Relaxed structures: Fm-3m K2SnCl6(111) on Fd-3m Si(111)

1 cell of K2SnCl6(111) on 3 of Si(111), with [1-10] along [1-21]; the film is strained by −4.8% and −4.8% in the plane and +2.9% along its normal. The learned potential PET-MAD placed the film on the substrate, for up to three pairs of terminations. DFT then relaxed up to 6 Å on each side of the interface, with the rest of the substrate held and the rest of the film rigid, and the same atoms of each slab alone.

The interface (24 Cl, 3 H, 8 K, 48 Si and 4 Sn atoms), relaxed in r2SCAN+rVV10:
87
Lattice="0 6.6516 0 -5.7604 -3.3258 0 0 0 64" pbc="T T F"
H -3.829 0.006 7.578
H -5.749 3.332 7.578
H -1.909 3.332 7.578
Si -3.832 0.004 9.072
Si -5.752 3.33 9.072
Si -1.911 3.33 9.072
Si -5.753 1.111 9.828
Si -1.913 1.111 9.828
Si -3.833 4.437 9.828
Si -5.751 1.112 12.177
Si -1.911 1.112 12.177
Si -3.831 4.438 12.177
Si -5.751 -1.106 12.956
Si -3.831 2.22 12.956
Si -1.911 5.546 12.956
Si -1.92 -1.109 15.303
Si -3.84 2.217 15.303
Si 0 2.217 15.303
Si -3.84 0 16.087
Si 0 0 16.087
Si -1.92 3.326 16.087
Si -3.84 0 18.439
Si 0 0 18.439
Si -1.92 3.326 18.439
Si -3.84 -2.217 19.222
Si -1.92 1.109 19.222
Si 0 4.434 19.222
Si -3.84 -2.217 21.574
Si -1.92 1.109 21.574
Si 0 4.434 21.574
Si -1.92 -1.109 22.358
Si -3.84 2.217 22.358
Si 0 2.217 22.358
Si -1.92 -1.109 24.71
Si -3.84 2.217 24.71
Si 0 2.217 24.71
Si -3.84 0 25.494
Si 0 0 25.494
Si -1.92 3.326 25.494
Si -3.838 0.007 27.849
Si -0.007 0.003 27.848
Si -1.925 3.331 27.847
Si -3.843 -2.209 28.622
Si -1.921 1.113 28.64
Si -0.007 4.437 28.621
Si -3.817 -2.186 30.982
Si -1.923 1.098 31.011
Si -0.032 4.457 30.981
Si -5.755 -1.093 31.734
Si -3.855 2.236 31.705
Si -1.923 -1.097 31.787
Cl -5.691 -1.091 33.819
Cl -3.949 2.235 33.783
Cl -2.311 0.099 36.045
K -1.994 3.673 36
Sn -5.452 3.315 37.037
Cl -0.152 2.264 37.866
Cl -3.401 3.414 38.678
Cl -0.689 5.469 38.954
K -3.407 0.244 39.065
K -5.297 3.361 41.719
Cl -5.316 0.041 41.772
Cl -2.395 1.712 41.778
Cl -2.411 5 41.778
Sn -3.376 0.035 43.217
Cl -4.358 -1.643 44.656
Cl -1.437 0.025 44.662
Cl -4.343 1.721 44.655
K -1.458 3.362 44.722
K -3.377 0.036 47.59
Cl -0.49 1.674 47.65
Cl -3.396 3.367 47.644
Cl -0.475 5.038 47.65
Sn -1.456 3.36 49.089
Cl -5.277 0.025 50.534
Cl -2.438 1.683 50.528
Cl -2.423 5.047 50.527
K -5.298 3.361 50.594
K -1.452 3.363 53.406
Cl -4.309 -1.624 53.515
Cl -1.462 0.042 53.502
Cl -4.329 1.679 53.523
Sn -5.296 3.362 54.992
K -3.382 0.042 56.175
Cl -0.52 1.75 56.374
Cl -3.344 3.357 56.411
Cl -0.536 5 56.395

The strained slab of Fm-3m K2SnCl6(111) alone (24 Cl, 8 K and 4 Sn atoms), relaxed in r2SCAN+rVV10:
36
Lattice="0 6.6516 0 -5.7604 -3.3258 0 0 0 34.56" pbc="T T F"
Cl -1.051 0.085 6.717
K -1.246 3.395 7.175
Cl -3.962 -1.538 7.517
Cl -3.968 1.69 7.512
Sn -5.28 3.4 8.614
Cl -0.791 1.757 9.83
Cl -0.797 5.044 9.83
K -3.54 0.073 10.381
Cl -3.701 3.39 10.489
Cl -5.34 0.068 13.204
Cl -2.419 1.738 13.21
K -5.321 3.388 13.151
Cl -2.435 5.026 13.21
Sn -3.4 0.061 14.649
Cl -4.382 -1.617 16.088
Cl -1.461 0.051 16.094
Cl -4.367 1.747 16.087
K -1.482 3.388 16.155
K -3.401 0.062 19.022
Cl -0.514 1.7 19.082
Cl -3.42 3.393 19.076
Cl -0.499 5.064 19.082
Sn -1.48 3.386 20.521
Cl -5.301 0.051 21.966
Cl -2.462 1.709 21.96
K -5.322 3.388 22.026
Cl -2.447 5.073 21.959
K -1.476 3.389 24.838
Cl -4.333 -1.598 24.947
Cl -1.486 0.069 24.935
Cl -4.353 1.705 24.955
Sn -5.321 3.388 26.424
K -3.406 0.068 27.607
Cl -0.544 1.776 27.806
Cl -3.368 3.383 27.843
Cl -0.56 5.026 27.827
